Relaxed structures: Fm-3m RbCl(100) on F-43m ZnTe(110)

6 cells of RbCl(100) on 5 of ZnTe(110), with [01-3] along [1-11]; the film is strained by +3.8% and −2.1% in the plane and +0.1% along its normal. The learned potential PET-MAD placed the film on the substrate, for up to three pairs of terminations. DFT then relaxed up to 6 Å on each side of the interface, with the rest of the substrate held and the rest of the film rigid, and the same atoms of each slab alone.

The interface (36 Cl, 36 Rb, 45 Te and 45 Zn atoms), relaxed in r2SCAN+rVV10:
162
Lattice="-8.606 6.0853 0 -4.303 -12.1707 0 0 0 50.4" pbc="T T F"
Te -6.458 -7.771 6.565
Te -10.761 -1.686 6.565
Te -6.458 -1.685 6.565
Te -2.155 -1.686 6.565
Te -6.458 4.4 6.565
Zn -8.611 -6.551 7.294
Zn -4.308 -6.551 7.294
Zn -8.611 -0.466 7.294
Zn -4.308 -0.466 7.294
Zn -8.611 5.62 7.294
Zn -6.456 -9.112 8.826
Zn -10.759 -3.026 8.826
Zn -6.456 -3.026 8.826
Zn -2.153 -3.026 8.826
Zn -6.456 3.059 8.826
Te -4.306 -10.643 8.931
Te -8.609 -4.557 8.931
Te -4.306 -4.557 8.931
Te -8.609 1.528 8.931
Te -4.306 1.528 8.931
Te -6.454 -7.624 11.034
Te -10.757 -1.538 11.034
Te -6.454 -1.538 11.034
Te -2.151 -1.538 11.034
Te -6.454 4.547 11.034
Zn -8.605 -6.096 11.078
Zn -4.302 -6.096 11.078
Zn -8.605 -0.011 11.078
Zn -4.302 -0.011 11.078
Zn -8.605 6.075 11.078
Te -4.303 -10.649 13.201
Zn -6.454 -9.128 13.201
Te -8.606 -4.564 13.201
Te -4.303 -4.564 13.201
Zn -10.757 -3.043 13.201
Zn -6.454 -3.043 13.201
Zn -2.151 -3.043 13.201
Te -8.606 1.521 13.201
Te -4.303 1.521 13.201
Zn -6.455 3.043 13.201
Te -6.454 -7.607 15.352
Zn -8.606 -6.085 15.352
Zn -4.303 -6.085 15.352
Te -10.757 -1.521 15.352
Te -6.455 -1.521 15.352
Te -2.151 -1.521 15.352
Zn -8.606 0 15.352
Zn -4.303 0 15.352
Zn 0 0 15.352
Te -6.455 4.564 15.352
Te -4.303 -10.649 17.504
Zn -6.454 -9.128 17.504
Te -8.606 -4.564 17.504
Te -4.303 -4.564 17.504
Zn -10.757 -3.043 17.504
Zn -6.454 -3.043 17.504
Zn -2.151 -3.043 17.504
Te -8.606 1.521 17.504
Te -4.303 1.521 17.504
Zn -6.455 3.043 17.504
Te -10.752 -7.605 19.649
Zn -12.905 -6.083 19.646
Zn -4.292 -6.107 19.625
Zn -8.609 -0.021 19.622
Zn -4.307 -0.019 19.623
Te -6.453 -7.612 19.658
Zn -8.6 -6.071 19.682
Te -10.752 -1.553 19.67
Te -6.458 -1.548 19.676
Te -2.147 -1.531 19.667
Te -8.604 1.555 21.746
Te -4.284 1.556 21.744
Te -4.296 -10.629 21.796
Te -4.309 -4.553 21.762
Zn -6.435 3.083 21.834
Zn -6.44 -9.066 21.868
Te -8.604 -4.629 21.889
Zn -6.503 -3.066 21.864
Zn -10.701 -3.049 21.869
Zn -2.168 -3.023 21.86
Zn -4.293 -6.547 23.391
Zn -8.584 -0.437 23.365
Zn -4.304 -0.437 23.35
Zn -8.617 5.632 23.441
Zn -8.614 -6.226 24.029
Te -6.434 -7.752 24.118
Te -10.728 -1.661 24.098
Te -6.439 -1.651 24.081
Te -2.178 -1.666 24.124
Te -6.464 4.406 24.058
Cl -8.739 -5.189 26.142
Rb -3.77 -10.03 27.197
Rb -5.644 -6.19 27.444
Rb -1.437 -4.008 27.359
Rb -7.933 -2.096 27.406
Cl -4.697 -3.144 27.541
Rb -3.638 -0.095 27.462
Cl -6.869 0.932 27.466
Rb -5.754 3.94 27.53
Cl -8.894 5.15 27.533
Cl -6.916 -9.199 27.663
Cl -11.105 -1.004 27.678
Cl -12.127 -4.091 30.634
Cl -5.83 -6.122 30.718
Rb -4.657 -3.102 30.739
Cl -7.914 -2.122 30.698
Rb -0.381 -1.024 30.733
Cl -3.623 -0.054 30.743
Rb -6.847 0.959 30.71
Cl -10.037 2.017 30.713
Rb -6.787 -9.212 30.797
Rb -2.52 -7.105 30.801
Rb -8.991 -5.122 30.809
Cl -5.741 4.033 30.755
Rb -3.603 -10.176 34.013
Cl -6.831 -9.162 34.013
Cl -2.528 -7.133 34.013
Rb -5.755 -6.119 34.013
Cl -8.982 -5.105 34.013
Rb -1.452 -4.091 34.013
Cl -4.679 -3.077 34.013
Rb -7.906 -2.062 34.013
Cl -0.376 -1.048 34.013
Rb -3.603 -0.034 34.013
Cl -6.831 0.98 34.013
Rb -5.755 4.023 34.013
Cl -3.603 -10.176 37.293
Rb -6.831 -9.162 37.293
Rb -2.528 -7.133 37.293
Cl -5.755 -6.119 37.293
Rb -8.982 -5.105 37.293
Cl -1.452 -4.091 37.293
Rb -4.679 -3.077 37.293
Cl -7.906 -2.062 37.293
Rb -0.376 -1.048 37.293
Cl -3.603 -0.034 37.293
Rb -6.831 0.98 37.293
Cl -5.755 4.023 37.293
Cl -6.828 -9.156 40.585
Cl -2.525 -7.127 40.585
Rb -5.744 -6.116 40.574
Cl -8.98 -5.099 40.585
Rb -12.198 -4.087 40.574
Cl -4.677 -3.071 40.585
Rb -7.895 -2.059 40.574
Cl -0.374 -1.042 40.585
Rb -3.592 -0.03 40.574
Cl -6.828 0.986 40.585
Rb -10.047 1.998 40.574
Rb -5.744 4.027 40.574
Cl -3.603 -10.176 43.833
Rb -6.828 -9.164 43.826
Rb -2.525 -7.135 43.826
Cl -5.754 -6.119 43.833
Rb -8.979 -5.107 43.826
Cl -1.451 -4.091 43.833
Rb -4.676 -3.078 43.826
Cl -7.906 -2.063 43.833
Rb -0.373 -1.05 43.826
Cl -3.603 -0.034 43.833
Rb -6.828 0.979 43.826
Cl -5.754 4.023 43.833

The strained slab of Fm-3m RbCl(100) alone (36 Cl and 36 Rb atoms), relaxed in r2SCAN+rVV10:
72
Lattice="-8.606 6.0853 0 -4.303 -12.1707 0 0 0 30.24" pbc="T T F"
Rb -3.6 -10.167 6.949
Cl -6.828 -9.148 6.943
Cl -2.526 -7.122 6.945
Cl -8.983 -5.092 6.94
Cl -4.678 -3.063 6.944
Cl -0.374 -1.036 6.939
Rb -3.6 -0.023 6.949
Cl -6.827 0.996 6.941
Rb -5.746 4.035 6.947
Rb -5.757 -6.105 6.951
Rb -1.448 -4.083 6.953
Rb -7.897 -2.051 6.952
Cl -3.598 -10.166 10.19
Rb -6.823 -9.155 10.195
Rb -2.526 -7.122 10.198
Cl -5.761 -6.105 10.19
Rb -8.986 -5.088 10.193
Cl -1.452 -4.079 10.191
Rb -4.676 -3.067 10.199
Cl -7.908 -2.047 10.191
Rb -0.369 -1.038 10.194
Cl -3.6 -0.025 10.189
Rb -6.824 0.991 10.195
Cl -5.752 4.034 10.188
Rb -3.602 -10.17 13.481
Cl -6.829 -9.156 13.481
Cl -2.526 -7.127 13.481
Rb -5.753 -6.113 13.481
Cl -8.98 -5.099 13.481
Rb -1.45 -4.085 13.481
Cl -4.677 -3.07 13.481
Rb -7.905 -2.056 13.481
Cl -0.374 -1.042 13.481
Rb -3.602 -0.028 13.481
Cl -6.829 0.987 13.481
Rb -5.753 4.029 13.481
Cl -3.602 -10.17 16.761
Rb -6.829 -9.156 16.761
Rb -2.526 -7.127 16.761
Cl -5.753 -6.113 16.761
Rb -8.98 -5.099 16.761
Cl -1.45 -4.085 16.761
Rb -4.677 -3.07 16.761
Cl -7.905 -2.056 16.761
Rb -0.374 -1.042 16.761
Cl -3.602 -0.028 16.761
Rb -6.829 0.987 16.761
Cl -5.753 4.029 16.761
Rb -5.742 -6.109 20.042
Rb -12.196 -4.081 20.042
Rb -7.893 -2.052 20.042
Rb -3.59 -0.024 20.042
Rb -10.045 2.004 20.042
Rb -5.742 4.033 20.042
Cl -6.826 -9.15 20.053
Cl -2.524 -7.121 20.053
Cl -8.978 -5.093 20.053
Cl -4.675 -3.064 20.053
Cl -0.372 -1.036 20.053
Cl -6.826 0.992 20.053
Cl -3.601 -10.17 23.301
Rb -6.826 -9.157 23.294
Rb -2.523 -7.129 23.294
Cl -5.752 -6.113 23.301
Rb -8.977 -5.1 23.294
Cl -1.449 -4.085 23.301
Rb -4.675 -3.072 23.294
Cl -7.904 -2.056 23.301
Rb -0.372 -1.044 23.294
Cl -3.601 -0.028 23.301
Rb -6.826 0.985 23.294
Cl -5.752 4.029 23.301
